Relaxed structures from a DFT study of Si on C's site near the interface of SiO2 on the polar faces of 4H-SiC

They can include metastable forms and reference structures, such as a clean host or a free molecule. Learned potentials proposed many of the starting structures, and made any amorphous part.

A periodic cell (C90H8O63Si121, charge -2), relaxed in r2SCAN:
282
Lattice="11.0972 0 0 -0.4268 11.089 0 -0.8096 0.6209 25.9901" pbc="T T T"
Si 3.171 7.569 0.032
C 4.1 4.583 0.539
C 6.238 6.914 0.63
C 8.016 1.094 0.719
C 4.985 1.652 0.654
C 8.328 9.073 0.723
C 2.37 10.627 0.729
C 10.905 0.135 0.773
C 1.918 2.414 0.8
C 10.058 3.071 0.796
C 7.077 3.93 0.763
C 0.998 5.278 0.819
C 9.257 6.093 0.798
C 0.167 8.323 0.834
C 5.371 9.865 0.798
Si 3.675 2.894 1.249
Si 5.773 5.179 1.242
Si 7.08 10.364 1.246
Si 6.639 2.211 1.332
Si 2.785 5.779 1.25
Si 7.91 7.346 1.306
Si 4.94 8.108 1.297
Si 1.904 8.868 1.298
Si 4.083 11.059 1.349
Si 1.512 0.689 1.378
Si 0.631 3.582 1.422
Si 8.784 4.349 1.366
Si 10.009 9.531 1.397
Si 9.68 1.389 1.483
Si -0.172 6.607 1.454
C 6.629 2.17 3.232
C 3.651 2.9 3.187
C 5.762 5.135 3.176
C 2.783 5.825 3.203
C 7.912 7.331 3.216
C 4.923 8.085 3.224
C 1.93 8.825 3.236
C 7.069 10.333 3.191
C 4.066 11.048 3.243
C 1.504 0.676 3.271
C 9.633 1.401 3.329
C 0.647 3.612 3.3
C 8.769 4.374 3.255
C -0.187 6.585 3.311
C 10.03 9.542 3.281
Si 6.201 0.441 3.848
Si 5.341 3.406 3.828
Si 7.466 5.612 3.834
Si 4.482 6.357 3.819
Si 6.622 8.583 3.818
Si 3.638 9.309 3.845
Si 3.218 1.182 3.861
Si 0.239 1.897 3.927
Si 8.329 2.648 3.877
Si 2.371 4.123 3.853
Si 10.474 4.856 3.896
Si 1.536 7.086 3.852
Si 9.61 7.817 3.883
Si 0.654 10.032 3.882
Si 8.752 10.765 3.898
C 5.334 3.387 5.746
C 7.462 5.601 5.744
C 4.479 6.346 5.739
C 6.616 8.571 5.739
C 6.189 0.423 5.755
C 3.204 1.171 5.773
C 0.217 1.895 5.808
C 8.317 2.637 5.77
C 2.361 4.116 5.767
C 10.46 4.852 5.783
C 1.513 7.078 5.761
C 9.602 7.812 5.777
C 3.628 9.305 5.761
C 0.639 10.034 5.789
C 8.741 10.762 5.787
Si 1.499 0.667 6.408
Si 9.594 1.398 6.388
Si 6.603 2.142 6.372
Si 3.634 2.89 6.393
Si 0.654 3.627 6.39
Si 8.742 4.366 6.371
Si 5.749 5.115 6.359
Si 2.783 5.845 6.382
Si -0.198 6.583 6.372
Si 7.882 7.332 6.36
Si 4.906 8.07 6.365
Si 1.927 8.801 6.389
Si 10.026 9.536 6.398
Si 7.032 10.28 6.392
Si 4.056 11.024 6.387
C 7.869 7.328 8.246
C 1.486 0.667 8.304
C 9.581 1.389 8.267
C 6.589 2.123 8.266
C 3.625 2.88 8.299
C 0.647 3.624 8.274
C 8.734 4.353 8.258
C 5.735 5.106 8.253
C 2.767 5.838 8.29
C -0.207 6.579 8.257
C 4.895 8.06 8.273
C 1.915 8.794 8.289
C 10.015 9.532 8.291
C 7.019 10.277 8.295
C 4.044 11.016 8.295
Si 6.996 3.851 8.847
Si 9.166 6.108 8.833
Si 7.877 0.912 8.922
Si 4.89 1.645 8.946
Si 1.916 2.397 8.929
Si 10.04 3.102 8.859
Si 4.04 4.604 8.925
Si 1.058 5.344 8.917
Si 6.168 6.825 8.894
Si 3.195 7.56 8.92
Si 0.201 8.297 8.905
Si 8.298 9.041 8.909
Si 5.313 9.777 8.929
Si 2.339 10.519 8.921
Si -0.661 11.262 8.913
C 10.041 3.083 10.723
C 6.976 3.832 10.705
C 9.154 6.105 10.686
C 7.869 0.909 10.839
C 1.901 2.4 10.836
C 4.032 4.598 10.838
C 1.046 5.334 10.832
C 6.159 6.814 10.797
C 3.186 7.555 10.83
C 0.183 8.285 10.798
C 8.284 9.034 10.81
C 5.301 9.769 10.841
C 2.323 10.515 10.812
C -0.677 11.262 10.809
C 4.875 1.637 10.882
Si 8.722 4.34 11.118
Si 1.464 0.665 11.413
Si 5.763 5.077 11.408
Si -0.268 6.55 11.407
Si 7.873 7.285 11.399
Si 1.887 8.788 11.419
Si 10 9.53 11.407
Si 9.575 1.41 11.465
Si 6.597 2.144 11.474
Si 3.592 2.887 11.508
Si 0.594 3.61 11.459
Si 2.758 5.833 11.472
Si 4.89 8.041 11.476
Si 7.007 10.268 11.46
Si 4.015 10.985 11.495
C 8.718 4.317 12.844
C 1.456 0.663 13.266
C 5.799 5.054 13.294
C -0.308 6.517 13.31
C 7.881 7.25 13.295
C 1.856 8.78 13.286
C 9.992 9.539 13.278
C 9.56 1.428 13.447
C 6.601 2.146 13.419
C 0.542 3.606 13.404
C 2.767 5.841 13.387
C 4.895 8.025 13.419
C 6.995 10.261 13.354
C 3.999 10.961 13.421
C 3.561 2.9 13.466
Si 7.617 5.417 13.82
Si 8.336 2.857 13.905
Si 10.178 4.773 13.864
Si 1.397 7.062 13.903
Si 9.572 7.798 13.87
Si 0.596 10.029 13.88
Si 6.139 0.398 14.029
Si 3.137 1.128 13.974
Si 0.201 1.856 13.995
Si 5.323 3.382 13.982
Si 2.219 4.169 14.046
Si 4.543 6.269 13.967
Si 6.631 8.501 13.965
Si 3.529 9.193 14.036
Si 8.705 10.749 13.96
C 8.706 4.388 15.171
H 1.204 7.162 15.341
O 9.49 7.923 15.502
O 0.634 10.203 15.516
O 2.916 1.021 15.602
O 5.458 3.555 15.615
O 4.808 6.101 15.596
O 6.926 8.522 15.594
O 3.276 8.908 15.635
O 8.688 10.473 15.592
O 5.995 0.375 15.651
O 0.383 1.649 15.651
O 1.924 4.425 15.654
Si 1.482 0.533 16.221
Si 8.41 8.961 16.156
H 8.691 4.427 16.257
Si 5.13 4.824 16.57
O 2.37 6.692 17.023
H 10.298 1.69 17.149
Si 2.326 5.088 17.089
Si 2.954 8.208 17.087
Si 6.114 0.623 17.249
O 7.304 1.709 17.411
O 3.792 4.506 17.407
O 8.577 8.857 17.723
O 6.189 5.059 17.757
O 4.39 8.129 17.789
O 1.12 11.478 17.803
O 4.767 1.22 17.918
O 1.867 9.031 17.934
O 5.997 10.279 17.947
O 9.876 1.428 17.976
O 1.422 4.586 18.323
Si 8.495 2.101 18.434
O 8.675 3.723 18.516
Si 5.372 8.989 18.737
O 8.745 6.417 18.756
Si 1.287 10.233 18.878
Si 8.164 7.917 18.971
O 6.562 7.944 19.089
O 2.84 2.517 19.16
Si 4.349 1.95 19.321
Si 5.752 4.763 19.344
O -0.229 9.944 19.39
O 5.343 3.215 19.535
Si 8.576 4.995 19.524
Si 1.822 3.655 19.612
H 4.71 5.68 19.79
O 8.067 1.482 19.862
O 4.564 9.413 20.024
O 0.433 3.024 20.131
O 2.227 10.463 20.132
O 7.107 4.999 20.205
O 8.78 8.595 20.279
O 4.457 0.961 20.56
O 9.701 4.864 20.669
Si 9.921 9.669 20.668
O 2.463 4.512 20.858
Si 3.748 10.438 21.026
Si 8.674 1.207 21.334
Si -0.541 3.628 21.281
O 9.188 10.979 21.27
O 1.054 6.57 21.514
O 9.586 2.466 21.75
O -0.3 8.966 21.806
Si 1.671 5.191 22.114
O 5.08 10.601 22.138
O 7.495 1.179 22.422
O 0.41 4.206 22.465
Si 0.403 7.704 22.487
Si 3.009 9.31 23.05
Si 5.771 11.599 23.145
O 1.689 8.317 23.227
O -0.78 6.903 23.3
O 2.495 5.464 23.473
O 5.156 1.544 23.815
O 4.29 8.597 23.82
O 9.015 4.531 24.106
O 2.647 10.496 24.125
O 9.857 2.069 24.348
O 4.266 3.816 24.263
O 4.936 6.199 24.272
O 6.823 8.313 24.288
O 8.824 10.397 24.341
O 0.091 11.263 24.32
O 2.569 1.836 24.446
O 6.305 10.803 24.448
Si 9.801 5.945 24.493
Si 3.645 5.254 24.621
Si 5.329 7.719 24.699
Si 4.103 2.304 24.752
Si 7.421 9.73 24.864
Si 1.599 11.44 24.865
Si 9.729 11.653 24.896
Si 8.888 3.179 25.042
O 7.497 2.233 25.309
O 8.715 6.811 25.346
O 0.068 5.685 25.358
H 1.025 3.054 25.697
H 6.294 4.527 25.657
H -0.657 8.89 25.73
H 4.484 10.48 25.698

A periodic cell (C90H8O63Si121, charge -1, net moment 1 μB), relaxed in r2SCAN:
282
Lattice="11.0972 0 0 -0.4268 11.089 0 -0.8096 0.6209 25.9901" pbc="T T T"
Si 3.175 7.625 0.178
C 4.11 4.586 0.512
C 4.982 1.661 0.643
C 6.25 6.914 0.635
C 8.009 1.11 0.717
C 8.315 9.083 0.718
C 2.352 10.67 0.728
C 10.892 0.155 0.769
C 1.909 2.439 0.786
C 10.044 3.087 0.787
C 7.073 3.94 0.762
C 0.975 5.292 0.786
C 9.248 6.105 0.799
C 0.143 8.345 0.817
C 5.377 9.898 0.79
Si 3.673 2.896 1.239
Si 2.763 5.715 1.209
Si 7.084 10.392 1.249
Si 6.635 2.223 1.336
Si 5.776 5.182 1.252
Si 7.917 7.358 1.32
Si 5.025 8.154 1.315
Si 1.83 8.959 1.309
Si 1.491 0.725 1.38
Si 0.613 3.596 1.412
Si 8.776 4.362 1.373
Si -0.183 6.624 1.448
Si 9.988 9.554 1.394
Si 4.077 11.081 1.352
Si 9.669 1.408 1.484
C 6.623 2.185 3.23
C 3.648 2.918 3.174
C 5.759 5.148 3.173
C 2.782 5.852 3.158
C 7.908 7.348 3.22
C 4.92 8.103 3.215
C 1.925 8.846 3.221
C 7.066 10.351 3.189
C 4.062 11.066 3.239
C 1.495 0.699 3.267
C 9.627 1.419 3.327
C 0.64 3.633 3.287
C 8.764 4.39 3.255
C -0.194 6.603 3.3
C 10.023 9.559 3.275
Si 5.337 3.42 3.832
Si 2.366 4.139 3.841
Si 7.464 5.626 3.841
Si 4.481 6.37 3.812
Si 1.527 7.103 3.839
Si 6.627 8.604 3.829
Si 3.634 9.332 3.843
Si 6.197 0.459 3.853
Si 3.212 1.201 3.861
Si 0.232 1.919 3.929
Si 8.324 2.665 3.883
Si 10.468 4.874 3.897
Si 9.607 7.835 3.888
Si 0.642 10.058 3.886
Si 8.748 10.785 3.903
C 5.33 3.403 5.742
C 7.458 5.617 5.743
C 4.474 6.362 5.726
C 1.512 7.094 5.746
C 6.612 8.587 5.738
C 6.186 0.438 5.754
C 3.2 1.189 5.768
C 0.214 1.914 5.805
C 8.313 2.653 5.77
C 2.358 4.138 5.751
C 10.457 4.87 5.778
C 9.6 7.828 5.775
C 3.625 9.321 5.752
C 0.637 10.05 5.784
C 8.739 10.778 5.786
Si 1.496 0.685 6.411
Si 9.591 1.415 6.393
Si 6.6 2.157 6.377
Si 3.631 2.908 6.393
Si 0.652 3.645 6.39
Si 8.74 4.381 6.376
Si 5.746 5.13 6.361
Si 2.78 5.862 6.381
Si -0.2 6.598 6.373
Si 7.88 7.346 6.366
Si 4.902 8.085 6.367
Si 1.925 8.816 6.389
Si 10.023 9.551 6.404
Si 7.029 10.297 6.399
Si 4.053 11.041 6.39
C 7.868 7.343 8.246
C 1.484 0.681 8.302
C 9.58 1.403 8.268
C 6.587 2.137 8.266
C 3.622 2.895 8.295
C 0.647 3.64 8.27
C 8.734 4.368 8.257
C 5.733 5.122 8.25
C 2.766 5.852 8.284
C -0.207 6.593 8.254
C 4.893 8.074 8.27
C 1.913 8.808 8.285
C 10.014 9.547 8.29
C 7.018 10.291 8.295
C 4.042 11.03 8.292
Si 9.166 6.123 8.837
Si 7.876 0.927 8.927
Si 4.888 1.659 8.949
Si 1.914 2.411 8.932
Si 10.04 3.117 8.862
Si 6.994 3.866 8.851
Si 4.038 4.619 8.927
Si 1.058 5.358 8.92
Si 6.168 6.839 8.898
Si 3.193 7.574 8.923
Si 0.201 8.312 8.908
Si 8.298 9.056 8.914
Si 5.312 9.791 8.933
Si 2.337 10.532 8.923
Si -0.662 11.276 8.918
C 10.042 3.095 10.724
C 6.976 3.844 10.706
C 9.155 6.118 10.687
C 7.87 0.921 10.841
C 1.901 2.412 10.836
C 4.032 4.611 10.838
C 1.047 5.347 10.832
C 6.16 6.827 10.798
C 3.186 7.567 10.831
C 0.184 8.298 10.8
C 8.286 9.047 10.812
C 5.302 9.781 10.842
C 2.323 10.526 10.812
C -0.676 11.275 10.811
C 4.875 1.649 10.882
Si 8.723 4.353 11.122
Si 1.465 0.677 11.417
Si 5.763 5.089 11.412
Si -0.267 6.563 11.412
Si 7.874 7.297 11.405
Si 1.888 8.799 11.426
Si 10.002 9.542 11.413
Si 9.577 1.423 11.47
Si 6.597 2.156 11.479
Si 3.593 2.9 11.511
Si 0.594 3.622 11.464
Si 2.759 5.844 11.476
Si 4.891 8.052 11.481
Si 7.008 10.28 11.466
Si 4.016 10.996 11.5
C 8.72 4.328 12.847
C 1.459 0.673 13.27
C 5.801 5.064 13.297
C -0.305 6.528 13.314
C 7.884 7.261 13.299
C 1.859 8.789 13.293
C 9.996 9.55 13.284
C 6.602 2.154 13.423
C 0.544 3.617 13.408
C 2.769 5.85 13.389
C 4.898 8.034 13.425
C 6.997 10.271 13.358
C 4.001 10.97 13.424
C 9.563 1.439 13.451
C 3.564 2.91 13.467
Si 7.619 5.428 13.824
Si 8.338 2.868 13.909
Si 10.18 4.784 13.869
Si 1.4 7.07 13.911
Si 9.574 7.808 13.877
Si 0.6 10.04 13.888
Si 6.141 0.406 14.036
Si 3.141 1.138 13.977
Si 0.204 1.867 14
Si 5.326 3.391 13.985
Si 4.544 6.276 13.974
Si 6.635 8.511 13.973
Si 3.532 9.199 14.045
Si 8.707 10.76 13.966
Si 2.221 4.179 14.051
C 8.707 4.398 15.173
H 1.214 7.163 15.351
O 9.495 7.934 15.509
O 0.644 10.212 15.525
O 2.925 1.032 15.606
O 5.462 3.56 15.619
O 4.801 6.101 15.604
O 6.931 8.533 15.602
O 3.284 8.901 15.645
O 8.693 10.485 15.598
O 0.393 1.658 15.656
O 1.93 4.434 15.66
O 5.564 11.46 15.658
Si 1.494 0.543 16.226
Si 8.416 8.973 16.165
H 8.692 4.438 16.26
Si 5.13 4.825 16.578
H 10.305 1.696 17.113
Si 2.331 5.083 17.102
O 2.372 6.69 17.053
Si 2.975 8.201 17.099
Si 6.115 0.63 17.255
O 7.312 1.712 17.4
O 3.797 4.498 17.419
O 8.586 8.876 17.735
O 6.191 5.059 17.766
O 4.415 8.119 17.798
O 1.147 11.487 17.812
O 4.774 1.236 17.93
O 9.894 1.446 17.95
O 1.91 9.041 17.963
O 5.987 10.291 17.973
O 1.431 4.557 18.334
Si 8.51 2.108 18.412
O 8.681 3.729 18.512
O 8.757 6.427 18.754
Si 5.384 8.985 18.752
Si 1.312 10.245 18.886
Si 8.19 7.93 18.983
O 6.589 7.967 19.126
O 2.862 2.503 19.237
Si 4.378 1.947 19.348
Si 5.764 4.765 19.354
O -0.197 9.954 19.408
Si 8.586 5.004 19.517
O 5.365 3.215 19.565
Si 1.827 3.647 19.637
O 8.092 1.473 19.838
H 4.718 5.677 19.805
O 4.562 9.382 20.049
O 0.443 3.008 20.169
O 7.123 5.011 20.209
O 2.24 10.485 20.16
O 8.835 8.585 20.296
O 4.529 0.93 20.572
O 9.716 4.871 20.66
Si 9.956 9.678 20.685
O 2.444 4.542 20.872
Si 3.741 10.42 21.02
Si 8.675 1.201 21.314
Si -0.55 3.631 21.292
O 9.21 10.987 21.277
O 1.081 6.626 21.592
O 9.553 2.48 21.76
O -0.246 9.009 21.84
Si 1.662 5.208 22.133
O 4.978 10.519 22.228
O 7.454 1.113 22.36
O 0.391 4.234 22.481
Si 0.369 7.722 22.557
Si 2.935 9.26 23.121
Si 5.745 11.572 23.131
O -0.869 6.92 23.278
O 2.51 5.459 23.491
O 1.59 8.29 23.465
O 5.144 1.528 23.797
O 4.154 8.539 24.017
O 8.967 4.543 24.101
O 4.306 3.801 24.247
O 2.612 10.466 24.2
O 9.829 2.085 24.342
O 4.976 6.18 24.272
O 6.792 8.339 24.259
O 8.816 10.405 24.341
O 0.074 11.295 24.316
O 2.571 1.847 24.426
Si 9.741 5.96 24.476
O 6.3 10.819 24.45
Si 3.683 5.23 24.598
Si 4.11 2.296 24.74
Si 5.347 7.697 24.721
Si 7.411 9.743 24.859
Si 1.575 11.474 24.866
Si 9.708 11.674 24.89
Si 8.859 3.193 25.037
O 7.472 2.247 25.308
O 0.028 5.726 25.329
O 8.665 6.824 25.343
H 1.013 3.073 25.683
H 6.292 4.537 25.657
H -0.683 8.918 25.712
H 4.497 10.508 25.691

A periodic cell (C90H8O63Si121, charge -1, net moment 1 μB), relaxed in r2SCAN:
282
Lattice="11.0972 0 0 -0.4268 11.089 0 -0.8096 0.6209 25.9901" pbc="T T T"
Si 3.202 7.547 0.266
C 4.103 4.531 0.547
C 4.965 1.607 0.659
C 0.938 5.232 0.747
C 6.266 6.845 0.687
C 8.295 9.041 0.709
C 2.342 10.592 0.711
C 10.877 0.111 0.768
C 7.986 1.038 0.751
C 1.902 2.384 0.78
C 10.015 3.027 0.796
C 7.061 3.879 0.783
C 0.136 8.292 0.822
C 5.37 9.837 0.801
C 9.226 6.044 0.851
Si 2.735 5.648 1.224
Si 3.662 2.844 1.255
Si 5.772 5.127 1.282
Si 1.828 8.889 1.337
Si 7.069 10.331 1.276
Si 4.061 11.016 1.347
Si 1.488 0.664 1.363
Si 6.618 2.165 1.353
Si 0.594 3.54 1.395
Si 8.759 4.305 1.405
Si -0.193 6.572 1.445
Si 7.915 7.314 1.353
Si 5.039 8.093 1.366
Si 9.979 9.505 1.384
Si 9.653 1.351 1.501
C 6.613 2.141 3.246
C 3.639 2.874 3.186
C 5.753 5.102 3.197
C 2.765 5.801 3.17
C 7.906 7.314 3.248
C 1.916 8.804 3.244
C 7.058 10.305 3.208
C 4.053 11.02 3.24
C 1.49 0.655 3.26
C 9.62 1.376 3.341
C 0.633 3.592 3.279
C 8.753 4.342 3.28
C -0.199 6.559 3.303
C 4.926 8.061 3.255
C 10.016 9.519 3.274
Si 5.328 3.377 3.845
Si 2.356 4.096 3.847
Si 4.471 6.328 3.821
Si 1.519 7.061 3.847
Si 6.187 0.416 3.86
Si 3.204 1.157 3.861
Si 0.229 1.879 3.924
Si 8.315 2.621 3.897
Si 10.463 4.833 3.899
Si 7.458 5.588 3.857
Si 9.607 7.797 3.894
Si 6.625 8.564 3.857
Si 3.629 9.29 3.854
Si 0.636 10.019 3.888
Si 8.744 10.743 3.91
C 4.468 6.332 5.737
C 6.182 0.408 5.762
C 3.197 1.159 5.77
C 0.213 1.886 5.805
C 8.31 2.622 5.782
C 5.326 3.373 5.753
C 2.354 4.106 5.757
C 10.457 4.84 5.783
C 7.456 5.589 5.756
C 1.509 7.065 5.754
C 9.602 7.8 5.783
C 6.613 8.559 5.758
C 3.622 9.293 5.762
C 0.633 10.024 5.788
C 8.737 10.748 5.794
Si 1.494 0.659 6.41
Si 9.591 1.387 6.394
Si 6.597 2.129 6.381
Si 3.626 2.879 6.394
Si 0.65 3.617 6.391
Si 8.739 4.353 6.378
Si 5.742 5.103 6.365
Si 2.776 5.834 6.384
Si -0.2 6.571 6.376
Si 7.882 7.32 6.372
Si 4.899 8.058 6.371
Si 1.921 8.79 6.39
Si 10.023 9.525 6.406
Si 7.028 10.272 6.404
Si 4.049 11.014 6.392
C 1.486 0.666 8.303
C 9.584 1.388 8.27
C 6.588 2.122 8.27
C 3.622 2.879 8.297
C 0.649 3.622 8.273
C 8.737 4.353 8.261
C 5.734 5.107 8.254
C 2.766 5.836 8.289
C -0.205 6.577 8.257
C 7.871 7.327 8.251
C 4.893 8.059 8.274
C 1.914 8.792 8.287
C 10.018 9.531 8.294
C 7.021 10.277 8.299
C 4.042 11.015 8.295
Si 6.998 3.854 8.846
Si 9.169 6.109 8.836
Si 7.88 0.915 8.923
Si 4.889 1.646 8.946
Si 1.916 2.397 8.933
Si 10.044 3.103 8.861
Si 4.04 4.604 8.925
Si 1.059 5.342 8.918
Si 6.17 6.827 8.895
Si 3.194 7.561 8.921
Si 0.204 8.297 8.907
Si 8.302 9.042 8.911
Si 5.314 9.779 8.927
Si 2.337 10.518 8.921
Si -0.658 11.263 8.916
C 10.05 3.095 10.724
C 6.983 3.847 10.701
C 9.162 6.117 10.687
C 7.877 0.923 10.836
C 1.907 2.409 10.841
C 4.037 4.608 10.836
C 1.051 5.342 10.831
C 6.165 6.828 10.796
C 3.191 7.566 10.831
C 0.192 8.294 10.8
C 8.295 9.044 10.808
C 5.308 9.782 10.833
C 2.326 10.523 10.811
C -0.669 11.274 10.809
C 4.88 1.649 10.879
Si 8.73 4.354 11.116
Si 1.471 0.674 11.418
Si 5.769 5.092 11.402
Si -0.259 6.56 11.407
Si 7.88 7.298 11.398
Si 1.893 8.798 11.425
Si 10.012 9.542 11.405
Si 7.017 10.279 11.447
Si 9.585 1.426 11.461
Si 6.604 2.164 11.462
Si 3.6 2.9 11.51
Si 0.603 3.621 11.466
Si 2.762 5.843 11.466
Si 4.897 8.059 11.471
Si 4.019 10.996 11.485
C 8.731 4.34 12.841
C 1.469 0.679 13.276
C 5.808 5.082 13.286
C -0.294 6.535 13.311
C 7.892 7.272 13.295
C 1.866 8.798 13.298
C 10.008 9.561 13.275
C 7.011 10.283 13.334
C 9.577 1.456 13.439
C 6.612 2.179 13.399
C 0.557 3.628 13.42
C 2.774 5.86 13.375
C 4.907 8.056 13.415
C 4.01 10.981 13.405
C 3.575 2.922 13.475
Si 7.629 5.44 13.815
Si 8.348 2.881 13.898
Si 10.188 4.795 13.867
Si 4.543 6.301 13.937
Si 1.411 7.076 13.906
Si 9.586 7.818 13.858
Si 0.608 10.048 13.897
Si 8.72 10.782 13.933
Si 6.157 0.428 13.972
Si 3.155 1.148 13.97
Si 0.218 1.877 14.002
Si 5.338 3.415 13.978
Si 6.648 8.529 13.965
Si 3.541 9.219 14.037
Si 2.236 4.196 14.058
C 8.713 4.411 15.166
H 1.241 7.156 15.35
O 9.52 7.956 15.489
O 0.655 10.222 15.544
O 6.025 0.432 15.586
O 2.948 1.03 15.601
O 5.489 3.629 15.611
O 4.771 6.168 15.568
O 6.965 8.572 15.598
O 3.283 8.949 15.649
O 8.718 10.532 15.565
O 0.419 1.669 15.664
O 1.967 4.478 15.675
Si 8.462 9.021 16.125
Si 1.52 0.556 16.231
H 8.693 4.453 16.252
Si 5.156 4.917 16.538
Si 6.178 0.767 17.146
H 10.371 1.765 17.104
Si 2.362 5.134 17.116
O 2.392 6.75 17.094
Si 3.016 8.252 17.106
O 7.414 1.798 17.289
O 3.846 4.576 17.421
O 4.846 1.498 17.727
O 6.243 5.282 17.669
O 8.702 8.98 17.689
O 1.643 0.44 17.83
O 4.479 8.185 17.762
O 6.019 10.424 17.871
O 9.97 1.546 17.956
O 2.027 9.113 18.054
O 1.465 4.596 18.347
Si 8.559 2.184 18.367
O 8.687 3.808 18.481
Si 5.508 9.071 18.617
O 8.904 6.508 18.683
Si 8.304 8 18.904
Si 1.423 10.333 18.94
O 6.694 8.037 18.974
Si 4.51 2.228 19.143
O 2.952 2.628 19.29
Si 5.849 5.043 19.267
O 5.452 3.488 19.428
Si 8.671 5.099 19.467
O -0.029 10.042 19.57
Si 1.839 3.723 19.684
H 4.798 5.939 19.737
O 8.082 1.513 19.757
O 4.779 9.537 19.962
O 7.202 5.239 20.135
O 0.482 3.005 20.203
O 8.881 8.672 20.226
O 2.442 10.657 20.177
O 4.911 1.146 20.257
O 9.783 4.895 20.608
Si 9.98 9.736 20.732
Si 4.007 10.755 20.673
O 2.375 4.665 20.913
O 9.198 11.053 21.244
Si 8.601 1.217 21.257
Si -0.565 3.626 21.294
O 9.446 2.525 21.715
O 0.98 6.695 21.79
O -0.38 8.999 21.934
O 7.299 0.977 22.19
Si 1.585 5.259 22.221
O 4.533 10.677 22.194
O 0.342 4.219 22.509
Si 0.067 7.678 22.723
Si 5.615 11.509 23.079
O 9.881 6.762 23.18
O 2.453 5.43 23.573
O 5.198 1.535 23.854
O 0.9 8.206 23.97
Si 2.617 8.632 24.001
O 8.82 4.446 24.113
O 2.457 10.289 24.064
O 4.345 8.652 24.156
O 9.764 2.036 24.319
O 4.241 3.755 24.26
O 4.939 6.15 24.304
O 6.872 8.222 24.294
O 8.782 10.378 24.338
O 6.249 10.663 24.281
O 0.034 11.301 24.307
O 2.605 1.708 24.403
Si 9.591 5.861 24.479
Si 3.657 5.193 24.644
Si 4.095 2.247 24.765
Si 5.406 7.638 24.785
Si 7.391 9.679 24.835
Si 1.553 11.351 24.828
Si 9.676 11.64 24.889
Si 8.796 3.113 25.057
O 7.445 2.136 25.339
O -0.081 5.664 25.286
O 8.566 6.714 25.397
H 1.022 3.019 25.674
H 6.284 4.489 25.677
H -0.644 8.86 25.716
H 4.508 10.411 25.699
